Relaxed structures: Fd-3m ZnRh2O4(110) on P21/m TiS3(001)

1 cell of ZnRh2O4(110) on 3 of TiS3(001), with [1-10] along [1-10]; the film is strained by +1.6% and −2.0% in the plane and +0.4% along its normal. The learned potential PET-MAD placed the film on the substrate, for up to three pairs of terminations. DFT then relaxed up to 6 Å on each side of the interface, with the rest of the substrate held and the rest of the film rigid, and the same atoms of each slab alone.

The interface (64 O, 32 Rh, 54 S, 18 Ti and 16 Zn atoms), relaxed in r2SCAN+rVV10:
184
Lattice="3.4028 4.9879 0 -6.8057 4.9879 0 0 0 64" pbc="T T F"
S -2.558 1.92 7.509
S 0.845 1.92 7.509
S -5.95 4.876 7.505
S -2.547 4.876 7.505
S 0.856 4.876 7.505
S -2.558 6.908 7.509
Ti -0.851 0.904 9.005
Ti -4.253 5.892 9.005
Ti -0.85 5.892 9.005
S -4.253 3.399 9.905
S -0.85 3.399 9.905
S -4.253 8.387 9.905
S -5.954 5.888 10.769
S -2.551 5.888 10.769
S 0.852 5.888 10.769
Ti -2.552 3.394 11.665
Ti 0.851 3.394 11.665
Ti -2.552 8.382 11.665
S -0.851 2.369 13.154
S -4.253 4.398 13.181
S -0.851 4.398 13.181
S 2.552 4.398 13.181
S -4.253 7.357 13.154
S -0.851 7.357 13.154
S -2.552 3.06 16.242
S 0.851 3.06 16.242
S -5.955 6.018 16.215
S -2.552 6.018 16.215
S 0.851 6.018 16.215
S -2.552 8.047 16.242
Ti -0.851 2.034 17.731
Ti -4.253 7.022 17.731
Ti -0.851 7.022 17.731
S -4.253 4.532 18.628
S -0.851 4.532 18.628
S 2.552 4.532 18.628
S -2.552 2.034 19.504
S 0.851 2.034 19.504
S -2.552 7.022 19.504
Ti -5.955 4.531 20.401
Ti -2.552 4.531 20.401
Ti 0.851 4.531 20.401
S -4.253 3.506 21.89
S -0.851 3.506 21.89
S -4.253 5.535 21.918
S -0.851 5.535 21.918
S 2.552 5.535 21.918
S -4.253 8.494 21.89
S -2.552 2.167 24.952
S 0.851 2.167 24.952
S -2.552 4.196 24.979
S 0.851 4.196 24.979
S -2.552 7.155 24.952
S -2.552 9.184 24.979
Ti -4.253 3.171 26.468
Ti -0.851 3.171 26.468
Ti -4.253 8.159 26.468
S -4.2 5.665 27.301
S -0.919 5.671 27.32
S -0.855 0.673 27.356
S -2.555 3.135 28.271
S 0.871 3.171 28.275
S -2.569 8.175 28.287
Ti -5.818 5.679 29.006
Ti 0.744 5.658 29.009
Ti -2.555 5.579 29.155
S -0.686 4.491 30.526
S -4.219 6.681 30.506
S -4.342 4.656 30.6
S -0.985 1.115 30.753
S -0.899 6.52 30.786
S -3.789 9.408 32.192
Rh -0.769 3.086 32.277
O 1.029 2.101 32.492
O -2.632 3.767 32.643
Rh 1.907 3.315 33.744
O 0.101 4.286 33.684
Zn 0.206 7.29 33.74
Rh 0.377 0.743 33.8
Zn -3.077 5.26 33.839
O -1.22 1.968 33.882
O -3.182 7.17 33.941
O -4.89 4.526 34.037
O 1.098 2.075 35.247
O 2.894 4.482 35.192
Rh -0.544 3.262 35.307
Rh -2.285 8.268 35.316
O -0.629 7.084 35.436
O -2.169 4.476 35.476
O -1.372 2.177 36.846
Rh -3.098 3.284 36.834
O -4.818 4.376 36.834
O 0.173 4.458 36.815
Zn 2.021 5.173 36.81
Rh -1.393 5.764 36.827
Zn -4.805 6.364 36.825
O -2.968 7.063 36.843
O -2.186 4.483 38.209
O -0.6 7.062 38.208
Rh -0.542 3.281 38.334
Rh -2.241 8.268 38.333
O 1.101 2.076 38.458
O 2.92 4.482 38.457
Rh 0.308 0.785 39.841
O -1.264 2.093 39.843
Rh 2.012 3.279 39.842
O 0.297 4.377 39.843
O -4.923 4.467 39.842
Zn -3.08 5.171 39.842
Zn 0.295 6.376 39.841
O -3.079 7.171 39.841
O 1.101 2.074 41.226
O 2.918 4.483 41.227
Rh -0.54 3.28 41.351
Rh -2.243 8.269 41.352
O -2.184 4.482 41.475
O -0.6 7.064 41.476
O -1.377 2.183 42.859
Rh -3.092 3.279 42.86
O -4.807 4.377 42.861
O 0.181 4.467 42.86
Zn 2.024 5.171 42.86
Rh -1.394 5.773 42.859
Zn -4.81 6.376 42.859
O -2.966 7.081 42.861
O -2.186 4.483 44.245
O -0.6 7.062 44.244
Rh -0.542 3.281 44.37
Rh -2.241 8.268 44.369
O 1.101 2.076 44.494
O 2.92 4.482 44.493
Rh 0.308 0.785 45.878
O -1.264 2.093 45.879
Rh 2.012 3.279 45.878
O 0.297 4.377 45.879
O -4.923 4.467 45.878
Zn -3.08 5.171 45.878
Zn 0.295 6.376 45.877
O -3.079 7.171 45.877
O 1.101 2.074 47.262
O 2.918 4.483 47.263
Rh -0.54 3.28 47.387
Rh -2.243 8.269 47.389
O -2.184 4.482 47.511
O -0.6 7.064 47.512
O -1.377 2.183 48.895
Rh -3.092 3.279 48.897
O -4.807 4.377 48.898
O 0.181 4.467 48.896
Zn 2.024 5.171 48.897
Rh -1.394 5.773 48.896
Zn -4.81 6.376 48.895
O -2.966 7.081 48.898
O -2.186 4.483 50.281
O -0.6 7.062 50.28
Rh -0.542 3.281 50.407
Rh -2.241 8.268 50.405
O 1.101 2.076 50.53
O 2.92 4.482 50.529
Rh 0.3 0.783 51.907
O -1.258 2.094 51.91
Rh 2.008 3.293 51.907
O 0.297 4.389 51.903
O -4.92 4.459 51.923
Zn -3.052 5.154 51.9
Zn 0.318 6.364 51.918
O -3.077 7.165 51.92
O 1.089 2.083 53.278
O 2.924 4.481 53.284
Rh -2.243 8.265 53.41
Rh -0.537 3.29 53.458
O -2.166 4.487 53.537
O -0.624 7.073 53.528
Zn -4.686 6.263 54.623
O 0.15 4.545 54.842
O -1.428 2.206 54.856
Rh -3.053 3.285 54.946
O -4.807 4.381 54.937
Rh -1.385 5.752 54.939
O -2.985 7.078 54.944
Zn 1.948 5.246 55.028
O -0.721 7.157 56.202
Rh -2.445 8.411 56.337
O 2.94 4.577 56.508

The strained slab of Fd-3m ZnRh2O4(110) alone (64 O, 32 Rh and 16 Zn atoms), relaxed in r2SCAN+rVV10:
112
Lattice="3.4028 4.9879 0 -6.8057 4.9879 0 0 0 38.4" pbc="T T F"
O 1.025 2.085 7.214
Rh -0.723 3.15 7.157
O -2.595 3.848 7.307
Zn -3.24 2.52 8.504
Rh 2.001 3.225 8.526
O 0.229 4.236 8.467
Zn -3.142 5.286 8.51
Rh 0.32 0.708 8.581
O -1.278 1.99 8.61
O -3.104 7.178 8.605
O -4.955 4.493 8.684
O 1.065 2.063 9.93
O 2.901 4.431 9.942
Rh -2.27 8.25 10.047
Rh -0.554 3.258 10.056
O -2.187 4.465 10.199
O -0.616 7.076 10.173
O -1.393 2.163 11.587
Rh -3.11 3.279 11.573
O -4.833 4.378 11.576
O 0.166 4.449 11.558
Zn 2.008 5.161 11.554
Rh -1.403 5.754 11.562
Zn -4.805 6.349 11.574
O -2.981 7.056 11.581
O -2.199 4.476 12.946
O -0.614 7.055 12.945
Rh -0.555 3.274 13.072
Rh -2.255 8.26 13.07
O 1.088 2.069 13.195
O 2.906 4.475 13.194
Rh 0.294 0.778 14.579
O -1.278 2.086 14.581
Rh 1.998 3.272 14.58
O 0.284 4.37 14.581
O -4.937 4.46 14.579
Zn -3.094 5.164 14.58
Zn 0.281 6.369 14.578
O -3.092 7.164 14.578
O 1.088 2.067 15.963
O 2.905 4.476 15.964
Rh -0.554 3.272 16.088
Rh -2.257 8.262 16.09
O -2.198 4.475 16.212
O -0.614 7.057 16.213
O -1.391 2.176 17.597
Rh -3.106 3.272 17.598
O -4.821 4.37 17.599
O 0.167 4.46 17.598
Zn 2.01 5.164 17.598
Rh -1.407 5.766 17.597
Zn -4.823 6.369 17.597
O -2.979 7.074 17.599
O -2.199 4.476 18.982
O -0.614 7.055 18.982
Rh -0.555 3.274 19.108
Rh -2.255 8.26 19.107
O 1.088 2.069 19.231
O 2.906 4.475 19.231
Rh 0.294 0.778 20.615
O -1.278 2.086 20.617
Rh 1.998 3.272 20.616
O 0.284 4.37 20.617
O -4.937 4.46 20.616
Zn -3.094 5.164 20.616
Zn 0.281 6.369 20.615
O -3.092 7.164 20.615
O 1.088 2.067 22
O 2.905 4.476 22.001
Rh -0.554 3.272 22.125
Rh -2.257 8.262 22.126
O -2.198 4.475 22.249
O -0.614 7.057 22.25
O -1.391 2.176 23.633
Rh -3.106 3.272 23.634
O -4.821 4.37 23.635
O 0.167 4.46 23.634
Zn 2.01 5.164 23.634
Rh -1.407 5.766 23.633
Zn -4.823 6.369 23.633
O -2.979 7.074 23.635
O -2.199 4.476 25.019
O -0.614 7.055 25.018
Rh -0.555 3.274 25.144
Rh -2.255 8.26 25.143
O 1.088 2.069 25.268
O 2.906 4.475 25.267
Rh 0.287 0.776 26.644
O -1.272 2.086 26.648
Rh 1.994 3.286 26.644
O 0.283 4.381 26.64
Zn -3.065 5.147 26.637
O -4.934 4.452 26.66
Zn 0.304 6.357 26.656
O -3.09 7.158 26.658
O 1.076 2.075 28.016
O 2.911 4.474 28.021
Rh -2.257 8.258 28.147
Rh -0.551 3.283 28.195
O -2.18 4.48 28.275
O -0.638 7.066 28.266
Zn -4.699 6.256 29.361
O -1.442 2.198 29.593
O 0.136 4.538 29.58
Rh -3.066 3.278 29.683
O -4.821 4.374 29.674
Rh -1.398 5.745 29.677
O -2.998 7.071 29.682
Zn 1.934 5.239 29.765
O -0.735 7.149 30.94
Rh -2.458 8.404 31.074
O 2.926 4.569 31.245

The interface (64 O, 32 Rh, 54 S, 18 Ti and 16 Zn atoms), relaxed in r2SCAN+rVV10:
184
Lattice="3.4028 4.9879 0 -6.8057 4.9879 0 0 0 64" pbc="T T F"
S -2.558 1.92 7.359
S 0.845 1.92 7.359
S -5.95 4.876 7.355
S -2.547 4.876 7.355
S 0.856 4.876 7.355
S -2.558 6.908 7.359
Ti -0.851 0.904 8.855
Ti -4.253 5.892 8.855
Ti -0.85 5.892 8.855
S -4.253 3.399 9.756
S -0.85 3.399 9.756
S -4.253 8.387 9.756
S -5.954 5.888 10.619
S -2.551 5.888 10.619
S 0.852 5.888 10.619
Ti -2.552 3.394 11.515
Ti 0.851 3.394 11.515
Ti -2.552 8.382 11.515
S -0.851 2.369 13.004
S -4.253 4.398 13.031
S -0.851 4.398 13.031
S 2.552 4.398 13.031
S -4.253 7.357 13.004
S -0.851 7.357 13.004
S -2.552 3.06 16.093
S 0.851 3.06 16.093
S -5.955 6.018 16.066
S -2.552 6.018 16.066
S 0.851 6.018 16.066
S -2.552 8.047 16.093
Ti -0.851 2.034 17.582
Ti -4.253 7.022 17.582
Ti -0.851 7.022 17.582
S -4.253 4.532 18.479
S -0.851 4.532 18.479
S 2.552 4.532 18.479
S -2.552 2.034 19.355
S 0.851 2.034 19.355
S -2.552 7.022 19.355
Ti -5.955 4.531 20.252
Ti -2.552 4.531 20.252
Ti 0.851 4.531 20.252
S -4.253 3.506 21.741
S -0.851 3.506 21.741
S -4.253 8.494 21.741
S -4.253 5.535 21.768
S -0.851 5.535 21.768
S 2.552 5.535 21.768
S -2.552 2.167 24.802
S 0.851 2.167 24.802
S -2.552 4.196 24.829
S 0.851 4.196 24.829
S -2.552 7.155 24.802
S -2.552 9.184 24.829
Ti -4.253 3.171 26.318
Ti -0.851 3.171 26.318
Ti -4.253 8.159 26.318
S -0.829 0.681 27.194
S -4.264 5.669 27.226
S -0.856 5.685 27.198
S -2.542 3.188 28.082
S 0.86 3.181 28.09
S -2.564 8.169 28.092
Ti 0.891 5.673 28.949
Ti -5.974 5.697 29.001
Ti -2.564 5.676 28.977
S -0.821 6.726 30.333
S -0.845 1.739 30.447
S -0.808 4.68 30.421
S -4.298 4.649 30.505
S 2.56 4.691 30.533
S -4.237 6.709 30.569
Rh -3.901 3.066 32.016
O 0.746 6.684 32.781
O -1.139 4.34 32.925
Rh -1.77 2.954 34.043
O -3.56 4.039 33.952
Rh -0.097 5.432 34.043
O -1.643 6.754 34.085
O -0.109 1.895 34.155
O 1.461 4.209 34.151
Zn 3.095 5.049 34.443
Zn -3.259 5.863 34.359
O 0.723 6.716 35.448
Rh 0.786 2.977 35.533
O -0.874 4.154 35.474
Rh -0.911 7.947 35.502
O -4.367 6.756 35.684
O -2.532 9.167 35.688
O -3.577 4.163 37.047
O 0.081 1.779 37.068
O 1.65 4.081 37.058
Zn -1.736 4.87 37.084
Rh -5.148 5.467 37.067
Zn 1.631 6.076 37.067
O -1.716 6.863 37.056
Rh -3.443 7.96 37.063
O -4.352 6.757 38.438
O -2.535 9.166 38.439
Rh 0.812 2.975 38.563
Rh -0.891 7.965 38.564
O -0.832 4.178 38.687
O 0.752 6.76 38.688
O -0.025 1.879 40.071
Rh -1.741 2.974 40.072
O -3.455 4.072 40.073
O 1.533 4.162 40.072
Rh -0.042 5.469 40.072
Zn -3.458 6.071 40.071
O -1.614 6.777 40.073
Zn -3.43 9.855 40.072
O -0.834 4.179 41.457
O 0.752 6.757 41.456
Rh 0.81 2.977 41.583
Rh -0.889 7.963 41.581
O -4.352 6.76 41.706
O -2.534 9.166 41.705
O 0.088 1.789 43.092
O 1.649 4.072 43.092
O -3.571 4.162 43.09
Zn -1.729 4.867 43.09
Rh -5.146 5.469 43.09
Zn 1.646 6.071 43.089
O -1.727 6.867 43.089
Rh -3.442 7.962 43.091
O -4.352 6.757 44.474
O -2.535 9.166 44.475
Rh 0.812 2.975 44.599
Rh -0.891 7.965 44.601
O -0.832 4.178 44.723
O 0.752 6.76 44.724
O -0.025 1.879 46.108
Rh -1.741 2.974 46.109
O -3.455 4.072 46.11
O 1.533 4.162 46.108
Rh -0.042 5.469 46.108
Zn -3.458 6.071 46.108
O -1.614 6.777 46.11
Zn -3.43 9.855 46.109
O -0.834 4.179 47.493
O 0.752 6.757 47.492
Rh 0.81 2.977 47.619
Rh -0.889 7.963 47.617
O -4.352 6.76 47.742
O -2.534 9.166 47.742
O 0.088 1.789 49.128
O 1.649 4.072 49.128
O -3.571 4.162 49.127
Zn -1.729 4.867 49.127
Rh -5.146 5.469 49.126
Zn 1.646 6.071 49.126
O -1.727 6.867 49.126
Rh -3.442 7.962 49.127
O -4.352 6.757 50.511
O -2.535 9.166 50.511
Rh 0.812 2.975 50.636
Rh -0.891 7.965 50.637
O -0.832 4.178 50.76
O 0.752 6.76 50.76
Rh -1.742 2.979 52.128
O -3.449 4.093 52.131
Rh -0.04 5.466 52.127
O -1.615 6.766 52.136
Zn -3.4 9.832 52.145
O -0.015 1.872 52.158
O 1.536 4.143 52.166
Zn -3.492 6.103 52.152
O -0.837 4.183 53.503
O 0.742 6.764 53.506
Rh 0.808 2.966 53.681
Rh -0.904 7.983 53.666
O -4.356 6.751 53.807
O -2.54 9.176 53.791
Zn -2.067 5.133 54.663
Zn 1.804 5.918 54.833
O -3.609 4.204 55.092
O -1.755 6.909 55.101
O 0.046 1.816 55.199
O 1.574 4.076 55.217
Rh -5.16 5.439 55.236
Rh -3.422 7.982 55.251
O -2.713 9.293 56.436
O -4.414 6.8 56.544
Rh 0.812 2.894 56.749

The strained slab of Fd-3m ZnRh2O4(110) alone (64 O, 32 Rh and 16 Zn atoms), relaxed in r2SCAN+rVV10:
112
Lattice="3.4028 4.9879 0 -6.8057 4.9879 0 0 0 38.4" pbc="T T F"
Rh -0.803 7.876 6.969
O 0.758 6.816 7.267
O -1.049 4.392 7.394
Rh -1.704 3.03 8.56
O -3.502 4.11 8.603
Rh -0.021 5.492 8.571
O -1.619 6.851 8.621
O -0.045 1.96 8.708
O 1.521 4.263 8.721
Zn -3.232 5.934 8.992
Zn 3.09 5.162 9.148
O -0.825 4.241 10
O 0.779 6.792 10.011
Rh 0.824 3.04 10.116
Rh -0.862 7.994 10.125
O -4.336 6.81 10.293
O -2.503 9.213 10.303
O -3.538 4.196 11.646
O 0.115 1.828 11.656
O 1.68 4.135 11.66
Zn -1.679 4.895 11.658
Rh -5.116 5.513 11.673
Zn 1.649 6.138 11.651
O -1.69 6.895 11.654
Rh -3.414 8.008 11.672
O -4.323 6.802 13.039
O -2.506 9.211 13.04
Rh 0.842 3.019 13.164
Rh -0.862 8.009 13.165
O -0.803 4.222 13.288
O 0.781 6.804 13.289
O 0.004 1.923 14.672
Rh -1.711 3.018 14.673
O -3.426 4.117 14.674
O 1.562 4.207 14.673
Rh -0.012 5.513 14.672
Zn -3.428 6.116 14.672
O -1.584 6.821 14.674
Zn -3.4 9.899 14.673
O -0.804 4.223 16.058
O 0.782 6.802 16.057
Rh 0.84 3.021 16.183
Rh -0.86 8.007 16.182
O -4.323 6.804 16.307
O -2.504 9.21 16.306
O 0.117 1.833 17.692
O 1.679 4.117 17.692
O -3.542 4.207 17.691
Zn -1.699 4.911 17.691
Rh -5.117 5.513 17.691
Zn 1.676 6.116 17.69
O -1.697 6.911 17.69
Rh -3.412 8.007 17.691
O -4.323 6.802 19.075
O -2.506 9.211 19.076
Rh 0.842 3.019 19.2
Rh -0.862 8.009 19.201
O -0.803 4.222 19.324
O 0.781 6.804 19.325
O 0.004 1.923 20.708
Rh -1.711 3.018 20.709
O -3.426 4.117 20.71
O 1.562 4.207 20.709
Rh -0.012 5.513 20.709
Zn -3.428 6.116 20.708
O -1.584 6.821 20.71
Zn -3.4 9.899 20.709
O -0.804 4.223 22.094
O 0.782 6.802 22.093
Rh 0.84 3.021 22.22
Rh -0.86 8.007 22.218
O -4.323 6.804 22.343
O -2.504 9.21 22.342
O 0.117 1.833 23.729
O 1.679 4.117 23.729
O -3.542 4.207 23.727
Zn -1.699 4.911 23.727
Rh -5.117 5.513 23.727
Zn 1.676 6.116 23.727
O -1.697 6.911 23.726
Rh -3.412 8.007 23.728
O -4.323 6.802 25.111
O -2.506 9.211 25.112
Rh 0.842 3.019 25.236
Rh -0.862 8.009 25.238
O -0.803 4.222 25.36
O 0.781 6.804 25.361
Rh -1.712 3.023 26.729
O -3.42 4.137 26.732
Rh -0.011 5.511 26.728
O -1.586 6.811 26.737
Zn -3.37 9.876 26.746
O 0.015 1.916 26.758
O 1.565 4.188 26.767
Zn -3.463 6.147 26.753
O -0.807 4.227 28.103
O 0.772 6.808 28.107
Rh 0.838 3.01 28.281
Rh -0.874 8.027 28.266
O -4.326 6.795 28.407
O -2.511 9.22 28.392
Zn -2.038 5.178 29.264
Zn 1.834 5.963 29.434
O -3.58 4.248 29.692
O -1.725 6.953 29.702
O 0.075 1.86 29.8
O 1.603 4.12 29.818
Rh -5.131 5.484 29.837
Rh -3.392 8.027 29.852
O -2.683 9.338 31.037
O -4.384 6.845 31.145
Rh 0.842 2.939 31.349

The interface (64 O, 32 Rh, 54 S, 18 Ti and 16 Zn atoms), relaxed in r2SCAN+rVV10:
184
Lattice="3.4028 4.9879 0 -6.8057 4.9879 0 0 0 64" pbc="T T F"
S -2.558 1.92 7.598
S 0.845 1.92 7.598
S -5.95 4.876 7.593
S -2.547 4.876 7.593
S 0.856 4.876 7.593
S -2.558 6.908 7.598
Ti -0.851 0.904 9.093
Ti -4.253 5.892 9.093
Ti -0.85 5.892 9.093
S -4.253 3.399 9.994
S -0.85 3.399 9.994
S -4.253 8.387 9.994
S -5.954 5.888 10.857
S -2.551 5.888 10.857
S 0.852 5.888 10.857
Ti -2.552 3.394 11.753
Ti 0.851 3.394 11.753
Ti -2.552 8.382 11.753
S -0.851 2.369 13.242
S -4.253 7.357 13.242
S -0.851 7.357 13.242
S -4.253 4.398 13.269
S -0.851 4.398 13.269
S 2.552 4.398 13.269
S -2.552 3.06 16.331
S 0.851 3.06 16.331
S -5.955 6.018 16.303
S -2.552 6.018 16.303
S 0.851 6.018 16.303
S -2.552 8.047 16.331
Ti -0.851 2.034 17.82
Ti -4.253 7.022 17.82
Ti -0.851 7.022 17.82
S -4.253 4.532 18.717
S -0.851 4.532 18.717
S 2.552 4.532 18.717
S -2.552 2.034 19.593
S 0.851 2.034 19.593
S -2.552 7.022 19.593
Ti -5.955 4.531 20.49
Ti -2.552 4.531 20.49
Ti 0.851 4.531 20.49
S -4.253 3.506 21.979
S -0.851 3.506 21.979
S -4.253 5.535 22.006
S -0.851 5.535 22.006
S 2.552 5.535 22.006
S -4.253 8.494 21.979
S -2.552 2.167 25.04
S 0.851 2.167 25.04
S -2.552 7.155 25.04
S -2.552 4.196 25.067
S 0.851 4.196 25.067
S -2.552 9.184 25.067
Ti -4.253 3.171 26.556
Ti -0.851 3.171 26.556
Ti -4.253 8.159 26.556
S -0.955 0.716 27.354
S -4.133 5.623 27.395
S -0.842 5.669 27.484
S -2.535 3.176 28.414
S 0.855 3.155 28.36
S -2.552 8.146 28.373
Ti -5.987 5.601 28.822
Ti -2.508 5.622 29.282
Ti 0.861 5.677 29.279
S 2.81 4.848 30.613
S -4.642 6.581 30.552
S -0.84 6.671 30.636
S -0.685 4.659 30.776
S -3.868 4.868 31.492
S -1.078 1.641 31.567
Rh -4.408 8.229 32.211
O -2.73 7.189 32.456
O 0.784 4.261 32.609
Zn -1.141 8.063 32.804
Rh 1.61 5.716 33.582
Rh -3.443 5.778 33.624
O -5.037 6.953 33.596
O -3.67 9.448 33.6
O -1.824 4.607 33.911
O 0.012 7.003 33.859
Zn 0.818 2.726 35.086
O -1.016 1.993 35.155
Rh -2.579 3.294 35.209
O -4.221 4.544 35.16
O 0.819 4.733 35.225
Rh -0.915 5.787 35.216
O -2.669 6.85 35.197
Zn -2.726 8.873 35.188
O -1.83 4.589 36.591
O 0.016 7.006 36.608
Rh -3.492 5.778 36.69
Rh 1.654 5.809 36.687
O -5.12 7.006 36.818
O -3.525 9.575 36.832
O -0.932 1.904 38.199
Zn -0.93 3.903 38.2
O 0.913 4.608 38.2
O -4.308 4.698 38.201
Rh -6.023 5.796 38.2
O -2.746 6.981 38.201
Zn -0.902 7.687 38.199
Rh -4.318 8.289 38.2
O -5.112 7.001 39.584
O -3.526 9.58 39.585
Rh -3.471 5.795 39.709
Rh 1.635 5.794 39.711
O -1.827 4.592 39.833
O -0.008 6.999 39.834
O -1.045 1.994 41.219
Zn 0.799 2.699 41.217
Rh -2.617 3.301 41.218
O -4.192 4.608 41.218
O 0.796 4.698 41.22
Rh -0.918 5.796 41.219
O -2.634 6.892 41.217
Zn -2.632 8.891 41.218
O -1.825 4.592 42.603
O -0.008 7.001 42.602
Rh -3.469 5.794 42.729
Rh 1.633 5.795 42.727
O -5.112 6.999 42.852
O -3.528 9.58 42.851
O -0.932 1.904 44.236
Zn -0.93 3.903 44.237
O 0.913 4.608 44.236
O -4.308 4.698 44.238
Rh -6.023 5.796 44.237
O -2.746 6.981 44.238
Zn -0.902 7.687 44.236
Rh -4.318 8.289 44.236
O -5.112 7.001 45.62
O -3.526 9.58 45.621
Rh -3.471 5.795 45.745
Rh 1.635 5.794 45.747
O -1.827 4.592 45.87
O -0.008 6.999 45.87
O -1.045 1.994 47.256
Zn 0.799 2.699 47.254
Rh -2.617 3.301 47.254
O -4.192 4.608 47.255
O 0.796 4.698 47.256
Rh -0.918 5.796 47.255
O -2.634 6.892 47.254
Zn -2.632 8.891 47.255
O -1.825 4.592 48.639
O -0.008 7.001 48.639
Rh -3.469 5.794 48.765
Rh 1.633 5.795 48.764
O -5.112 6.999 48.889
O -3.528 9.58 48.888
O -0.932 1.904 50.272
Zn -0.93 3.903 50.273
O 0.913 4.608 50.273
O -4.308 4.698 50.274
Rh -6.023 5.796 50.273
O -2.746 6.981 50.274
Zn -0.902 7.687 50.272
Rh -4.318 8.289 50.272
O -5.121 7.005 51.653
O -3.519 9.575 51.661
Rh -3.463 5.815 51.775
Rh 1.628 5.772 51.774
O -1.837 4.604 51.88
O -0.012 6.98 51.905
O 0.779 4.637 53.248
O -1.102 1.935 53.327
Zn 0.808 2.64 53.311
Rh -2.64 3.291 53.267
O -4.152 4.66 53.299
Rh -0.913 5.802 53.278
O -2.608 6.939 53.255
Zn -2.634 8.918 53.355
O 0.041 6.956 54.638
O -1.892 4.648 54.678
Rh 1.646 5.684 54.784
Rh -3.547 5.872 54.799
O -5.205 6.993 54.965
O -3.52 9.556 54.979
Zn -1.569 3.278 55.833
Rh -6.021 5.745 56.249
O -4.273 5.011 56.309
O -1.063 1.659 56.41

The strained slab of Fd-3m ZnRh2O4(110) alone (64 O, 32 Rh and 16 Zn atoms), relaxed in r2SCAN+rVV10:
112
Lattice="3.4028 4.9879 0 -6.8057 4.9879 0 0 0 38.4" pbc="T T F"
O -2.975 6.824 7.066
O 1.096 4.716 7.182
Rh -4.426 8.305 7.243
Zn -1.26 6.766 7.566
O -5.172 7.011 8.481
O -3.497 9.458 8.496
Rh 1.771 5.758 8.638
Rh -3.616 5.772 8.651
O -1.894 4.657 8.792
O 0.094 6.948 8.761
Zn 0.833 2.727 10.112
Rh -2.603 3.322 10.149
O 0.86 4.762 10.131
O -2.676 6.833 10.097
O -0.997 2.059 10.208
O -4.235 4.567 10.21
Rh -0.908 5.779 10.158
Zn -2.678 8.865 10.153
O -1.836 4.587 11.531
O 0.027 7.009 11.548
Rh -3.476 5.787 11.663
Rh 1.666 5.821 11.66
O -5.1 7.018 11.783
O -3.508 9.577 11.79
O -0.917 1.912 13.165
Zn -0.915 3.911 13.166
O 0.928 4.616 13.166
O -4.293 4.706 13.167
Rh -6.007 5.804 13.166
O -2.731 6.989 13.167
Zn -0.887 7.695 13.165
Rh -4.303 8.297 13.165
O -5.097 7.009 14.55
O -3.511 9.588 14.55
Rh -3.455 5.803 14.675
Rh 1.651 5.802 14.676
O -1.811 4.6 14.799
O 0.008 7.007 14.8
O -1.03 2.001 16.185
Zn 0.814 2.707 16.183
Rh -2.602 3.309 16.183
O -4.176 4.616 16.184
O 0.812 4.706 16.185
Rh -0.903 5.804 16.184
O -2.618 6.9 16.183
Zn -2.616 8.899 16.184
O -1.81 4.6 17.569
O 0.007 7.009 17.568
Rh -3.454 5.802 17.694
Rh 1.649 5.803 17.693
O -5.097 7.007 17.818
O -3.512 9.588 17.817
O -0.917 1.912 19.201
Zn -0.915 3.911 19.202
O 0.928 4.616 19.202
O -4.293 4.706 19.203
Rh -6.007 5.804 19.202
O -2.731 6.989 19.203
Zn -0.887 7.695 19.201
Rh -4.303 8.297 19.201
O -5.097 7.009 20.586
O -3.511 9.588 20.587
Rh -3.455 5.803 20.711
Rh 1.651 5.802 20.712
O -1.811 4.6 20.835
O 0.008 7.007 20.836
O -1.03 2.001 22.221
Zn 0.814 2.707 22.219
Rh -2.602 3.309 22.22
O -4.176 4.616 22.22
O 0.812 4.706 22.221
Rh -0.903 5.804 22.22
O -2.618 6.9 22.219
Zn -2.616 8.899 22.22
O -1.81 4.6 23.605
O 0.007 7.009 23.604
Rh -3.454 5.802 23.731
Rh 1.649 5.803 23.729
O -5.097 7.007 23.854
O -3.512 9.588 23.853
O -0.917 1.912 25.237
Zn -0.915 3.911 25.238
O 0.928 4.616 25.238
O -4.293 4.706 25.24
Rh -6.007 5.804 25.239
O -2.731 6.989 25.24
Zn -0.887 7.695 25.237
Rh -4.303 8.297 25.238
O -5.106 7.013 26.619
O -3.504 9.583 26.627
Rh -3.448 5.823 26.74
Rh 1.644 5.78 26.74
O -1.822 4.612 26.846
O 0.003 6.988 26.87
Rh -2.624 3.299 28.232
O 0.794 4.644 28.214
Rh -0.898 5.809 28.244
O -2.592 6.946 28.221
O -1.087 1.943 28.292
Zn 0.823 2.648 28.277
O -4.136 4.668 28.265
Zn -2.619 8.926 28.321
O -1.877 4.656 29.644
O 0.056 6.963 29.603
Rh 1.662 5.692 29.749
Rh -3.532 5.88 29.764
O -5.19 7.001 29.931
O -3.505 9.563 29.945
Zn -1.554 3.286 30.798
Rh -6.005 5.753 31.214
O -4.258 5.019 31.274
O -1.047 1.667 31.375
